Relaxed structures from a DFT study of these cases:
- a Ga vacancy with added 3 H near the interface of amorphous SiO2 on amorphous InGaZnO4 (model 2)
- a Ga vacancy near the interface of amorphous SiO2 on amorphous InGaZnO4 (model 2)

They can include metastable forms and reference structures, such as a clean host or a free molecule. Learned potentials proposed many of the starting structures, and made any amorphous part.

A periodic cell (Ga19H3In20O150Si35Zn20, charge +2), relaxed in r2SCAN:
247
Lattice="11 0 0 0 11 0 0 0 26.7144" pbc="T T T"
In 10.942 9.027 0.014
In 8.38 5.875 0.126
Zn 8.983 1.175 0.215
O 6.953 1.515 0.189
Zn 10.685 3.536 0.611
O 7.184 4.022 0.591
O 6.602 6.959 0.693
Zn 5.824 0.213 0.911
O 6.705 9.518 0.886
Ga 2.495 10.513 1.021
O 9.681 10.537 0.972
Zn 2.661 7.592 1.147
O 9.658 7.78 1.234
Zn 2.334 2.54 1.7
O 3.886 6.251 1.677
O 4.166 0.042 1.753
O 9.523 2.418 1.83
O 1.44 9.15 1.774
O 0.991 4.053 2.028
O 1.554 0.835 2.087
O 9.034 5.337 2.127
In 8.416 9.229 2.209
Zn 10.499 0.703 2.416
Zn 10.638 6.574 2.351
In 7.847 3.441 2.585
In 5.67 6.632 2.556
O 3.466 3.295 3.013
O 1.408 6.807 2.952
In 2.761 5.223 3.141
O 6.559 2.017 3.403
O 7.403 7.639 3.421
Ga 4.513 10.258 3.411
O 8.905 10.785 3.544
Ga 1.617 8.555 3.594
O 6.704 5.057 3.658
O 3.516 8.732 3.693
In 10.991 3.553 3.775
O 6.303 10.198 3.762
Ga 8.427 5.986 3.853
Zn 1.869 0.713 4.081
Zn 4.768 2.38 4.053
O 0.183 1.597 4.282
Ga 7.337 0.654 4.398
O 9.101 4.046 4.434
O 4.389 6.207 4.405
O 9.979 6.772 4.441
O 3.76 0.601 4.466
O 0.879 9.957 4.59
Zn 10.083 0.104 5.146
O 1.476 4.592 5.103
Zn 6.825 8.669 5.055
Ga 5.688 5.113 5.335
Ga 3.69 7.657 5.437
O 1.782 7.74 5.539
O 8.58 1.284 5.672
O 4.519 3.622 5.676
O 4.987 8.958 5.965
Ga 2.711 3.619 6.149
In 0.19 6.315 6.068
O 6.671 6.667 6.11
O 8.184 9.524 6.143
O 6.075 0.943 6.242
In 8.966 3.189 6.427
Ga 1.064 9.404 6.429
In 4.228 0.014 6.463
O 6.974 4.152 6.455
O 2.519 1.788 6.589
O 10.992 10.9 6.937
O 4.007 6.601 7.03
O 9.532 5.244 7.149
Zn 7.749 0.273 7.253
Zn 6.037 2.642 7.305
O 10.866 2.889 7.289
Ga 7.714 5.71 7.33
O 2.644 9.826 7.285
Zn 5.601 7.701 7.434
O 10.807 8.249 7.393
Ga 0.884 1.381 7.485
Ga 9.01 8.762 7.552
O 2.646 4.119 7.968
O 1.128 6.143 8.089
O 7.843 2.124 8.166
Zn 0.459 4.332 8.378
Ga 3.032 5.962 8.413
O 8.162 7.333 8.404
O 4.411 0.495 8.588
Zn 3.339 2.33 8.6
O 8.386 10.027 8.807
O 7.217 5.09 9.097
O 5.435 8.586 9.061
In 3.57 9.541 9.128
O 1.645 1.578 9.198
O 5.193 2.958 9.182
Ga 0.654 7.692 9.17
O 2.611 7.613 9.638
Ga 8.503 2.389 9.818
Ga 8.767 6.044 9.778
O 4.207 5.67 9.89
O 9.965 1.359 10.008
Ga 5.684 4.57 10.017
O 0.569 9.412 9.969
Zn 9.92 10.439 9.995
O 9.323 4.14 10.107
O 10.371 6.894 10.213
In 7.153 8.735 10.189
O 10.781 3.978 10.318
In 5.334 1.108 10.362
Ga 0.604 2.015 10.639
O 3.546 10.478 11.012
O 7.341 1.911 11.243
Ga 3.78 6.988 11.194
O 7.965 6.963 11.185
O 6.195 10.392 11.231
O 8.861 9.543 11.511
In 1.626 9.959 11.683
H 3.275 2.531 11.828
O 1.633 3.138 11.841
O 6.072 4.612 11.808
O 4.199 2.169 11.862
H 2.77 4.701 11.933
O 5.403 7.716 11.908
O 0.542 0.708 11.982
In 9.778 7.752 12.208
Zn 0.252 4.515 12.282
In 7.729 0.068 12.441
O 3.065 5.513 12.4
O 2.868 8.212 12.39
In 4.6 9.585 12.65
H 4.692 2.337 12.735
Zn 7.113 3.258 12.768
In 6.839 6.271 12.82
O 0.029 6.25 12.887
Zn 1.56 7.168 13.433
O 0.46 8.992 13.352
In 1.15 1.856 13.588
O 8.303 4.572 13.6
O 10.605 3.313 13.838
O 8.343 7.429 13.835
O 2.398 10.762 13.756
O 5.764 2.405 13.856
O 5.818 10.772 13.912
O 8.847 0.674 13.957
In 3.635 5.03 14.347
O 5.406 6.2 14.444
O 2.652 3.09 14.522
Si 1.211 9.931 14.484
Si 9.381 3.992 14.7
Si 5.666 1.122 14.846
O 0.186 0.116 14.982
O 2.361 6.512 15.171
Si 9.546 10.925 15.184
Si 8.319 8.013 15.348
O 9.191 9.363 15.292
O 4.225 1.247 15.623
O 8.52 2.966 15.606
O 4.197 8.27 15.643
Si 5.459 7.254 15.718
O 6.735 8.212 15.674
O 1.654 9 15.719
O 10.039 4.998 15.819
Si 3.354 2.555 15.903
O 6.715 1.152 16.071
Si 2.693 7.826 16.108
O 4.237 3.962 16.197
O 9.205 0.62 16.584
Si 8.098 1.789 16.615
O 8.844 7.112 16.557
O 2.259 2.298 17.014
O 5.314 6.266 16.995
Si 9.546 5.789 17.156
Si 4.889 4.789 17.498
O 2.666 7.595 17.679
O 6.119 3.939 17.997
O 8.512 4.927 18.047
O 8.053 2.313 18.136
O 10.698 6.269 18.182
O 0.45 0.897 18.259
Si 1.718 1.898 18.485
O 3.731 4.848 18.591
Si 7.588 3.764 18.666
O 1.259 3.253 19.219
O 2.887 1.128 19.314
Si 2.667 7.966 19.266
O 9.851 9.809 19.258
Si 10.767 0.136 19.524
O 3.113 9.491 19.512
Si 10.934 6.63 19.761
O 1.204 7.623 19.829
O 3.707 7.019 20.041
Si 3.85 5.42 20.124
O 7.501 3.812 20.268
Si 2.628 10.834 20.285
O 9.859 1.198 20.353
O 9.739 7.48 20.459
O 1.032 10.726 20.469
O 0.176 5.232 20.56
Si 9.304 9.032 20.619
Si 1.249 4.015 20.651
O 5.314 5.149 20.663
O 2.699 4.678 20.961
O 7.711 9.076 20.957
Si 6.51 4.395 21.422
O 3.314 0.044 21.718
Si 9.362 0.636 21.798
O 0.985 2.882 21.772
O 9.86 10.043 21.819
O 7.743 0.568 21.879
O 5.593 9.937 22.195
Si 7.19 10.047 22.179
O 5.841 3.191 22.268
O 7.25 5.47 22.335
O 10.001 1.573 22.94
Si 4.368 10.716 22.897
Si 0.435 2.3 23.17
O 9.548 4.989 23.431
O 8.754 7.419 23.371
O 4.959 1.064 23.57
Si 8.202 5.898 23.564
Si 5.311 2.631 23.67
O 7.774 9.756 23.669
O 1.343 1.244 24.02
O 3.701 9.827 24.07
O 3.925 3.347 24.19
O 0.443 3.509 24.227
O 0.876 6.029 24.262
Si 8.797 8.699 24.361
Si 10.723 4.912 24.509
O 6.454 2.924 24.793
O 3.192 7.316 24.754
O 10.238 9.204 24.811
O 7.52 5.689 24.984
Si 3.917 8.7 25.212
Si 2.012 6.379 25.356
O 5.518 8.456 25.362
Si 1.141 1.29 25.64
Si 3.417 3.53 25.712
O 8.08 8.257 25.779
O 2.692 4.96 25.897
O 10.196 4.936 26.068
O 10.727 1.863 26.195
O 1.435 10.817 26.229
O 2.337 2.361 26.259
Si 6.332 2.981 26.41
Si 6.637 8.308 26.495
O 1.272 7.173 26.559
O 4.71 3.206 26.689
O 3.441 9.117 26.703

A periodic cell (Ga19H3In20O150Si35Zn20, charge +1, net moment 1 μB), relaxed in r2SCAN:
247
Lattice="11 0 0 0 11 0 0 0 26.7144" pbc="T T T"
In 10.954 9.029 0.043
O 3.451 9.109 0.01
In 8.372 5.856 0.125
Zn 8.993 1.173 0.233
O 6.961 1.494 0.182
Zn 10.683 3.537 0.632
O 7.199 4.001 0.581
O 6.603 6.948 0.695
O 6.731 9.514 0.896
Zn 5.845 0.209 0.954
Ga 2.508 10.514 1.041
O 9.698 10.542 0.99
Zn 2.657 7.585 1.172
O 9.671 7.793 1.259
Zn 2.329 2.546 1.716
O 3.898 6.25 1.677
O 4.18 0.035 1.768
O 9.511 2.413 1.819
O 1.442 9.154 1.782
O 0.983 4.05 2.046
O 1.57 0.837 2.099
O 9.033 5.339 2.119
In 8.432 9.243 2.242
Zn 10.506 0.72 2.441
Zn 10.644 6.567 2.362
In 7.854 3.442 2.601
In 5.672 6.649 2.568
O 1.424 6.813 2.937
O 3.507 3.318 2.965
In 2.778 5.23 3.162
O 6.562 2.018 3.407
O 7.414 7.649 3.421
Ga 4.523 10.264 3.438
Ga 1.617 8.555 3.61
O 8.902 10.823 3.552
O 6.707 5.067 3.651
O 3.519 8.742 3.692
In 0.01 3.568 3.821
O 6.315 10.214 3.773
Ga 8.429 5.988 3.854
Zn 1.877 0.716 4.108
Zn 4.77 2.399 4.053
O 0.184 1.597 4.275
Ga 7.334 0.677 4.444
O 9.104 4.055 4.434
O 4.397 6.235 4.401
O 9.993 6.764 4.43
O 3.777 0.617 4.475
O 0.877 9.966 4.587
O 1.503 4.609 5.086
Zn 6.837 8.683 5.074
Zn 10.065 0.106 5.167
Ga 5.685 5.129 5.334
Ga 3.694 7.681 5.447
O 1.782 7.75 5.53
O 4.508 3.651 5.639
O 8.593 1.329 5.701
O 4.992 8.985 5.968
In 0.171 6.325 6.089
O 6.667 6.708 6.077
O 8.227 9.57 6.096
Ga 2.718 3.636 6.162
O 6.105 0.989 6.268
O 6.964 4.189 6.448
Ga 1.068 9.419 6.433
In 4.25 0.056 6.489
In 8.978 3.236 6.468
O 2.536 1.8 6.559
O 10.998 10.921 6.93
O 4.002 6.605 7.021
O 9.492 5.267 7.149
O 10.93 2.941 7.23
Zn 7.78 0.368 7.3
Ga 7.695 5.771 7.324
O 2.655 9.852 7.261
Zn 6.085 2.692 7.365
Zn 5.595 7.702 7.439
O 10.796 8.267 7.369
Ga 0.903 1.402 7.462
Ga 9.007 8.81 7.533
O 2.666 4.133 7.97
O 1.08 6.132 8.053
O 7.909 2.249 8.236
Zn 0.511 4.303 8.449
Ga 2.989 6.005 8.406
O 8.157 7.397 8.391
O 4.451 0.501 8.606
Zn 3.363 2.342 8.631
O 8.37 10.107 8.761
O 7.079 5.232 9.049
O 5.415 8.57 9.063
In 3.561 9.54 9.115
O 1.693 1.508 9.159
O 5.194 3.001 9.171
Ga 0.581 7.682 9.164
O 2.529 7.63 9.553
Ga 8.657 6.037 9.834
Ga 8.546 2.542 9.93
O 4.121 5.697 9.912
O 0.442 9.411 9.945
O 10.006 1.464 10.002
Ga 5.616 4.62 10.02
Zn 9.875 10.557 9.989
In 7.147 8.83 10.139
O 10.302 6.873 10.22
In 5.364 1.142 10.393
O 0.288 3.923 10.353
O 9.044 4.263 10.543
Ga 0.704 2.025 10.609
O 3.438 10.373 10.991
Ga 3.657 6.962 11.226
O 7.863 7.071 11.177
O 7.35 1.911 11.284
O 6.133 10.367 11.251
O 8.822 9.636 11.472
In 1.529 9.893 11.646
H 2.905 2.56 11.812
O 1.962 2.993 11.841
O 6.004 4.673 11.813
O 4.223 1.964 11.877
O 0.589 0.745 11.996
H 2.564 4.588 12.02
Zn 10.407 4.653 11.996
O 5.21 7.731 12.041
In 9.702 7.862 12.204
O 2.62 8.079 12.311
O 2.919 5.431 12.43
In 7.644 0.079 12.493
H 4.752 2.238 12.654
Zn 7.067 3.315 12.738
In 4.448 9.65 12.701
In 6.744 6.368 12.807
O 10.765 6.245 12.924
Zn 1.444 6.925 13.344
O 0.343 9.01 13.325
In 1.068 1.974 13.566
O 8.275 4.667 13.568
O 10.52 3.39 13.7
O 2.535 10.477 13.719
O 8.222 7.581 13.818
O 8.939 0.662 13.897
O 5.833 10.819 13.916
O 5.848 2.482 13.97
In 3.659 4.966 14.302
Si 1.235 9.831 14.431
O 5.417 6.153 14.5
O 2.599 3.046 14.57
Si 9.343 4.049 14.651
O 0.289 0.103 14.93
Si 5.715 1.156 14.874
O 2.33 6.414 15.136
Si 9.63 10.95 15.144
Si 8.27 8.081 15.357
O 9.158 9.425 15.362
O 8.476 3.004 15.532
O 4.142 8.205 15.644
O 4.268 1.246 15.653
O 1.565 8.884 15.694
O 10.037 4.981 15.814
Si 5.431 7.226 15.755
O 6.692 8.209 15.767
Si 3.35 2.521 15.919
O 6.785 1.101 16.095
Si 2.632 7.731 16.067
O 4.208 3.944 16.2
O 9.342 0.733 16.516
O 8.867 7.13 16.497
Si 8.154 1.818 16.569
O 2.278 2.246 17.049
O 5.287 6.244 17.043
Si 9.525 5.804 17.124
Si 4.869 4.753 17.498
O 2.61 7.519 17.651
O 6.101 3.888 17.982
O 8.45 4.982 18.009
O 8.123 2.355 18.091
O 10.667 6.253 18.178
O 0.462 0.856 18.287
Si 1.727 1.859 18.51
Si 7.583 3.775 18.629
O 3.726 4.782 18.611
O 1.262 3.217 19.234
Si 2.642 7.919 19.225
O 9.839 9.782 19.276
O 2.887 1.091 19.353
Si 10.77 0.099 19.543
O 3.088 9.448 19.471
Si 10.916 6.601 19.754
O 1.188 7.591 19.826
O 3.691 6.987 20.009
Si 3.841 5.392 20.125
O 7.498 3.818 20.237
Si 2.623 10.773 20.285
O 9.868 1.167 20.373
O 0.163 5.201 20.549
O 9.73 7.45 20.471
O 1.029 10.67 20.489
Si 9.3 9.003 20.637
Si 1.243 3.993 20.656
O 5.305 5.146 20.682
O 2.687 4.665 20.975
O 7.709 9.049 20.983
Si 6.521 4.391 21.408
O 3.316 10.96 21.717
Si 9.367 0.61 21.817
O 0.977 2.864 21.781
O 9.86 10.014 21.838
O 7.747 0.543 21.894
O 5.604 9.904 22.228
Si 7.199 10.024 22.206
O 5.866 3.185 22.263
O 7.277 5.461 22.316
Si 4.37 10.69 22.907
O 10.003 1.551 22.958
Si 0.435 2.285 23.184
O 9.568 4.986 23.43
O 8.766 7.41 23.376
O 4.95 1.061 23.538
Si 8.216 5.887 23.558
Si 5.321 2.623 23.66
O 7.791 9.744 23.693
O 1.349 1.232 24.028
O 3.708 9.827 24.1
O 3.941 3.345 24.186
O 0.448 3.5 24.232
O 0.894 6.018 24.27
Si 8.814 8.682 24.38
Si 10.736 4.906 24.517
O 6.466 2.895 24.785
O 3.208 7.313 24.767
O 10.254 9.185 24.83
O 7.525 5.669 24.971
Si 3.93 8.695 25.238
Si 2.027 6.373 25.368
O 5.533 8.459 25.377
Si 1.155 1.286 25.652
Si 3.433 3.522 25.712
O 8.093 8.228 25.789
O 2.71 4.953 25.898
O 10.2 4.931 26.07
O 10.741 1.861 26.202
O 1.453 10.815 26.24
O 2.351 2.358 26.255
Si 6.346 2.96 26.404
Si 6.652 8.303 26.512
O 1.282 7.166 26.565
O 4.728 3.194 26.679

A periodic cell (Ga19H3In20O150Si35Zn20, charge +1, net moment 1 μB), relaxed in r2SCAN:
247
Lattice="11 0 0 0 11 0 0 0 26.7144" pbc="T T T"
In 10.945 9.023 0.006
In 8.38 5.886 0.128
Zn 8.981 1.167 0.219
O 6.948 1.512 0.175
Zn 10.677 3.533 0.626
O 7.184 4.021 0.583
O 6.591 6.964 0.679
Zn 5.83 0.223 0.944
O 6.712 9.526 0.872
Ga 2.494 10.507 1.034
O 9.688 10.524 0.952
Zn 2.66 7.584 1.165
O 9.66 7.761 1.211
Zn 2.334 2.53 1.717
O 3.896 6.242 1.676
O 4.165 0.035 1.764
O 9.513 2.396 1.815
O 1.436 9.146 1.782
O 0.993 4.038 2.034
O 1.553 0.826 2.103
O 9.037 5.329 2.115
In 8.422 9.216 2.195
Zn 10.501 0.696 2.422
Zn 10.646 6.566 2.35
In 7.855 3.438 2.582
In 5.68 6.624 2.557
O 1.428 6.8 2.934
O 3.492 3.291 2.998
In 2.783 5.217 3.156
O 6.567 2.001 3.381
O 7.42 7.627 3.405
Ga 4.523 10.251 3.428
O 8.927 10.777 3.512
Ga 1.625 8.543 3.608
O 6.72 5.054 3.665
O 3.525 8.726 3.686
O 6.322 10.19 3.737
In 0.028 3.543 3.805
Ga 8.446 5.976 3.851
Zn 1.883 0.706 4.106
Zn 4.782 2.372 4.056
O 0.193 1.581 4.308
Ga 7.359 0.642 4.374
O 9.116 4.033 4.412
O 4.411 6.205 4.408
O 10.01 6.755 4.42
O 3.779 0.594 4.486
O 0.882 9.947 4.612
Zn 6.842 8.652 5.044
O 1.515 4.579 5.114
Zn 10.086 0.046 5.151
Ga 5.709 5.123 5.355
Ga 3.715 7.654 5.445
O 1.807 7.728 5.526
O 8.605 1.268 5.641
O 4.547 3.615 5.668
O 5.019 8.953 5.943
In 0.218 6.303 6.071
O 6.698 6.676 6.138
O 8.265 9.49 6.06
Ga 2.754 3.606 6.167
O 6.108 0.924 6.254
In 8.987 3.187 6.399
Ga 1.094 9.389 6.448
In 4.258 0.002 6.498
O 6.987 4.16 6.465
O 2.527 1.777 6.582
O 4.051 6.593 7.033
O 0.003 10.88 6.98
O 9.562 5.246 7.111
Zn 7.785 0.265 7.228
Zn 6.055 2.631 7.313
O 10.865 2.881 7.318
Ga 7.753 5.698 7.344
O 2.686 9.784 7.288
O 10.841 8.227 7.396
Ga 0.904 1.383 7.45
Zn 5.613 7.732 7.459
Ga 9.024 8.71 7.494
O 2.693 4.088 7.997
O 7.926 2.151 8.095
O 1.193 6.131 8.086
Zn 0.572 4.302 8.374
Ga 3.102 5.95 8.439
O 8.199 7.312 8.419
O 4.379 0.528 8.619
Zn 3.351 2.304 8.67
O 8.448 10.034 8.711
O 5.502 8.722 9.034
O 7.369 4.995 9.14
O 1.568 1.575 9.213
O 5.26 2.963 9.158
Ga 0.756 7.69 9.177
In 3.561 9.56 9.187
Ga 8.479 2.555 9.742
O 2.676 7.576 9.666
Zn 10.116 10.358 9.683
Ga 8.871 6.067 9.791
O 4.314 5.692 9.874
O 0.814 9.481 9.876
Ga 5.759 4.572 9.989
O 9.479 4.163 10.12
O 9.745 1.274 10.215
O 10.476 6.909 10.23
In 7.208 8.763 10.209
O 10.918 3.909 10.329
In 5.32 1.099 10.459
Ga 0.487 1.944 10.634
O 3.679 10.578 11.072
O 7.375 2.091 11.201
O 8.014 6.938 11.192
Ga 3.74 6.919 11.269
O 9.1 9.47 11.299
O 6.453 10.487 11.335
H 4.602 3.272 11.726
In 1.71 10.042 11.741
O 4.21 2.38 11.788
H 2.641 2.877 11.753
O 1.652 3.017 11.846
O 6.008 4.572 11.838
In 8.382 0.309 11.94
O 5.438 7.669 11.852
O 0.44 0.695 12.01
Zn 0.72 4.713 12.197
In 9.819 7.729 12.243
O 2.834 5.654 12.394
O 2.941 8.363 12.398
In 4.797 9.553 12.609
Zn 7.147 3.252 12.79
In 6.827 6.26 12.813
O 0.052 6.258 12.954
H 5.007 2.2 13.092
Zn 1.636 7.227 13.389
O 0.482 9.023 13.365
In 1.083 1.824 13.679
O 8.262 4.547 13.668
O 5.726 2.241 13.82
O 10.618 3.313 13.788
O 8.332 7.396 13.823
O 2.25 10.939 13.84
O 8.645 0.5 13.925
In 3.539 5.118 14.237
O 5.497 10.603 14.193
O 5.369 6.231 14.438
O 2.578 3.165 14.517
Si 1.135 9.983 14.531
Si 9.415 3.957 14.688
Si 5.522 0.998 14.94
O 0.037 0.113 15.007
O 2.304 6.576 15.201
Si 9.41 10.841 15.161
Si 8.293 7.953 15.343
O 9.227 9.256 15.324
O 8.588 2.874 15.581
O 4.121 1.349 15.704
Si 5.431 7.274 15.719
O 6.723 8.211 15.666
O 4.175 8.29 15.698
O 10.058 4.938 15.843
O 1.649 9.089 15.764
Si 3.269 2.674 15.91
O 6.606 1.239 16.095
Si 2.659 7.875 16.126
O 4.183 4.051 16.177
O 8.774 7.017 16.546
O 9.026 0.494 16.575
Si 8.043 1.762 16.602
O 2.163 2.422 17.02
O 5.328 6.3 17.014
Si 9.541 5.742 17.16
Si 4.871 4.827 17.478
O 2.617 7.626 17.7
O 6.102 3.954 17.96
O 8.017 2.292 18.122
O 8.534 4.877 18.079
O 10.674 6.277 18.188
O 0.391 0.95 18.252
Si 1.661 1.953 18.479
O 3.734 4.873 18.599
Si 7.554 3.742 18.652
O 1.201 3.287 19.248
O 2.837 1.165 19.288
Si 2.631 7.995 19.276
O 9.822 9.843 19.256
Si 10.727 0.177 19.518
O 3.078 9.523 19.524
Si 10.905 6.654 19.762
O 1.168 7.655 19.849
Si 3.833 5.451 20.127
O 3.674 7.049 20.054
O 7.441 3.785 20.255
Si 2.594 10.876 20.272
O 9.819 1.226 20.364
O 9.702 7.506 20.446
O 0.998 10.775 20.462
O 0.151 5.271 20.588
Si 9.277 9.059 20.61
Si 1.222 4.052 20.673
O 5.292 5.188 20.691
O 2.679 4.706 20.962
O 7.684 9.109 20.951
Si 6.481 4.394 21.418
O 3.292 0.081 21.706
Si 9.343 0.655 21.811
O 0.971 2.913 21.792
O 9.838 10.061 21.818
O 7.724 0.589 21.907
O 5.571 9.961 22.191
Si 7.168 10.066 22.184
O 5.801 3.196 22.264
O 7.261 5.441 22.33
Si 4.337 10.732 22.89
O 9.996 1.583 22.952
Si 0.43 2.309 23.185
O 9.559 4.993 23.434
O 8.736 7.415 23.355
O 4.928 1.072 23.578
Si 8.204 5.888 23.56
Si 5.288 2.639 23.673
O 7.759 9.75 23.665
O 1.341 1.246 24.022
O 3.676 9.827 24.055
O 3.908 3.359 24.196
O 0.446 3.512 24.248
O 0.881 6.031 24.265
Si 8.787 8.692 24.351
Si 10.727 4.916 24.521
O 3.196 7.317 24.748
O 6.441 2.927 24.785
O 10.232 9.189 24.796
O 7.526 5.681 24.98
Si 3.909 8.709 25.207
O 5.512 8.475 25.35
Si 2.017 6.383 25.358
Si 1.141 1.291 25.646
Si 3.411 3.534 25.723
O 8.071 8.251 25.766
O 2.69 4.966 25.907
O 10.199 4.941 26.076
O 10.726 1.862 26.192
O 1.439 10.819 26.233
O 2.336 2.362 26.263
Si 6.33 2.981 26.406
Si 6.629 8.316 26.487
O 1.278 7.183 26.556
O 4.71 3.208 26.687
O 3.434 9.117 26.699

A periodic cell (Ga19H3In20O150Si35Zn20, charge +4, net moment 2 μB), relaxed in r2SCAN:
247
Lattice="11 0 0 0 11 0 0 0 26.7144" pbc="T T T"
O 4.693 3.148 -0.003
O 1.266 7 0.029
O 3.476 9.217 0.014
In 10.908 9.192 0.017
Zn 8.938 1.244 0.2
O 6.935 1.477 0.255
Zn 10.683 3.523 0.53
O 7.172 3.988 0.588
O 6.607 6.921 0.666
Zn 5.805 0.13 0.908
O 6.747 9.485 0.882
O 9.666 10.659 0.994
Zn 2.755 7.731 1.136
Ga 2.489 10.6 1.059
O 9.818 7.946 1.308
Zn 2.362 2.643 1.641
Zn 10.986 6.426 1.626
O 3.922 6.375 1.715
O 4.156 0.115 1.793
O 9.547 2.494 1.814
O 1.486 9.193 1.787
O 1.01 4.202 1.869
O 9.117 5.464 2.005
O 1.543 0.946 2.101
In 8.49 9.31 2.215
Zn 10.492 0.812 2.428
In 7.925 3.569 2.597
In 5.739 6.725 2.559
O 3.376 3.382 3.074
O 1.282 6.793 3.061
In 2.818 5.372 3.183
O 7.452 7.771 3.382
O 6.61 2.193 3.481
Ga 4.501 10.321 3.45
O 6.846 5.198 3.629
Ga 1.54 8.571 3.599
O 8.919 10.902 3.574
In 0.169 3.656 3.671
Ga 8.643 6.204 3.713
O 3.48 8.804 3.737
O 6.307 10.319 3.75
Zn 4.766 2.461 3.996
Zn 1.88 0.789 4.091
O 9.302 4.208 4.325
Ga 7.353 0.77 4.403
O 0.23 1.744 4.36
O 4.457 6.288 4.425
O 3.775 0.688 4.5
O 0.878 10.034 4.593
O 9.773 7.049 4.835
Zn 6.901 8.785 5.011
Zn 10.129 0.186 5.144
O 1.538 4.675 5.15
Ga 5.825 5.186 5.267
Ga 3.701 7.758 5.427
O 1.783 7.83 5.565
O 8.63 1.401 5.709
O 4.646 3.709 5.676
O 5.055 9.05 5.95
In 0.255 6.379 6.067
O 6.673 6.695 6.149
O 6.136 1.009 6.242
In 9.16 3.316 6.232
Ga 2.817 3.747 6.189
O 8.198 9.623 6.179
O 7.163 4.182 6.396
Ga 1.094 9.493 6.445
In 4.28 0.075 6.484
O 2.572 1.919 6.631
O 0.044 0.013 6.938
Zn 6.058 2.776 7.106
O 3.933 6.805 7.068
Zn 7.846 0.35 7.225
O 9.596 5.254 7.176
Ga 7.79 5.768 7.309
O 2.683 9.912 7.311
Zn 5.606 7.782 7.358
Ga 0.945 1.487 7.502
O 10.871 8.362 7.482
Ga 9.057 8.789 7.528
O 10.759 2.892 7.599
O 2.84 4.224 7.979
O 1.045 6.139 8.198
Ga 2.968 6.051 8.407
O 8.202 7.373 8.379
O 7.718 1.972 8.47
O 4.559 0.452 8.615
Zn 3.419 2.405 8.622
Zn 10.975 4.556 8.553
O 8.438 10.064 8.818
O 5.215 3.07 9.102
O 7.234 5.149 9.074
O 1.833 1.44 9.195
Ga 0.616 7.79 9.237
O 5.416 8.474 9.168
In 3.416 9.738 9.241
H 5.134 7.616 9.56
O 2.537 7.696 9.651
In 6.129 1.241 9.772
Ga 8.787 2.675 9.83
O 4.307 5.948 9.825
Ga 8.706 6.149 9.839
Ga 5.666 4.687 9.915
O 0.576 9.558 10.039
Zn 9.918 10.554 10.008
O 10.125 1.478 10.19
O 9.575 4.382 10.155
O 10.287 7.078 10.311
In 7.241 8.956 10.257
Ga 0.848 1.894 10.633
O 6.306 10.639 11.097
O 7.581 2.193 11.199
O 1.036 3.699 11.154
O 7.792 7.088 11.192
O 3.432 10.221 11.217
Ga 3.54 6.968 11.288
H 1.91 4.018 11.439
O 8.86 9.739 11.588
O 3.516 2.46 11.707
O 4.385 1.627 11.811
O 5.822 4.67 11.775
Zn 10.502 4.695 11.942
In 1.508 9.841 11.87
O 5.139 7.77 12.009
H 4.206 4.819 12.058
O 1.047 0.933 12.175
O 3.305 5.206 12.293
In 9.575 7.908 12.309
In 7.695 0.368 12.499
O 2.47 7.891 12.478
Zn 6.966 3.375 12.675
In 6.615 6.402 12.842
O 10.612 6.253 12.972
In 4.349 9.487 12.959
O 0.271 9.017 13.535
O 6.418 1.801 13.594
O 8.01 4.79 13.565
Zn 1.146 7.067 13.611
O 10.253 3.523 13.669
O 9.292 0.733 13.779
In 0.513 1.933 13.854
O 8.081 7.63 13.856
O 2.537 10.284 13.92
O 5.766 10.444 14.106
In 3.352 5.075 14.37
O 2.278 3.064 14.522
O 5.221 6.178 14.478
Si 9.081 4.172 14.647
Si 1.208 9.797 14.662
Si 5.757 0.923 14.793
O 0.294 0.097 15.129
O 4.27 1.441 15.211
Si 9.595 10.992 15.177
O 2.067 6.426 15.269
O 8.905 9.565 15.324
Si 8.114 8.153 15.394
O 8.232 3.055 15.453
O 3.975 8.154 15.682
Si 3.21 2.501 15.76
O 9.801 5.065 15.797
Si 5.285 7.19 15.785
O 6.547 8.162 15.83
O 1.419 8.864 15.946
O 6.681 1.055 16.122
O 4.017 3.942 16.125
Si 2.502 7.702 16.239
O 9.275 0.878 16.458
Si 8.016 1.881 16.546
O 8.852 7.295 16.518
O 2.301 2.003 16.953
O 5.144 6.177 17.031
Si 9.364 5.897 17.142
Si 4.716 4.688 17.477
O 2.579 7.419 17.786
O 5.958 3.812 17.914
O 8.2 5.111 17.94
O 8.067 2.445 18.041
O 10.545 6.22 18.184
O 0.43 0.723 18.253
Si 1.708 1.718 18.447
Si 7.447 3.831 18.582
O 3.602 4.73 18.607
O 1.245 3.104 19.129
O 2.865 0.979 19.308
O 9.819 9.678 19.285
Si 2.576 7.832 19.367
Si 10.732 0.011 19.545
O 3.04 9.352 19.585
Si 10.826 6.513 19.774
O 1.101 7.493 19.894
O 3.613 6.881 20.13
O 7.438 3.833 20.18
Si 3.748 5.282 20.151
O 9.806 1.086 20.337
Si 2.583 10.725 20.32
O 0.076 5.064 20.472
O 9.647 7.357 20.503
O 0.988 10.639 20.515
Si 1.165 3.861 20.57
O 5.211 5.007 20.68
Si 9.246 8.924 20.651
O 2.59 4.529 20.961
O 7.655 8.986 20.983
Si 6.496 4.375 21.391
O 0.889 2.729 21.687
O 3.277 10.989 21.738
Si 9.309 0.552 21.793
O 9.802 9.954 21.84
O 7.691 0.49 21.874
O 7.261 5.512 22.21
O 5.547 9.856 22.21
Si 7.142 9.974 22.191
O 5.956 3.16 22.306
O 9.94 1.496 22.941
Si 4.348 10.678 22.898
Si 0.373 2.234 23.126
O 9.549 5.001 23.363
O 8.785 7.415 23.353
O 4.97 1.025 23.544
Si 8.193 5.902 23.467
Si 5.359 2.581 23.667
O 7.723 9.707 23.695
O 1.303 1.208 23.999
O 0.421 3.494 24.136
O 3.676 9.815 24.093
O 3.973 3.312 24.178
O 0.88 6.022 24.33
Si 10.714 4.898 24.446
Si 8.797 8.684 24.354
O 6.468 2.839 24.834
O 10.221 9.242 24.811
O 7.449 5.644 24.853
O 3.135 7.338 24.906
Si 3.92 8.721 25.247
Si 2.005 6.315 25.449
O 5.516 8.446 25.384
Si 1.116 1.287 25.61
Si 3.439 3.479 25.684
O 8.11 8.174 25.775
O 2.726 4.904 25.907
O 10.153 4.922 26.006
O 10.701 1.87 26.149
O 2.33 2.333 26.226
O 1.403 10.831 26.259
Si 6.313 2.918 26.439
Si 6.664 8.283 26.487
In 8.275 5.771 26.708
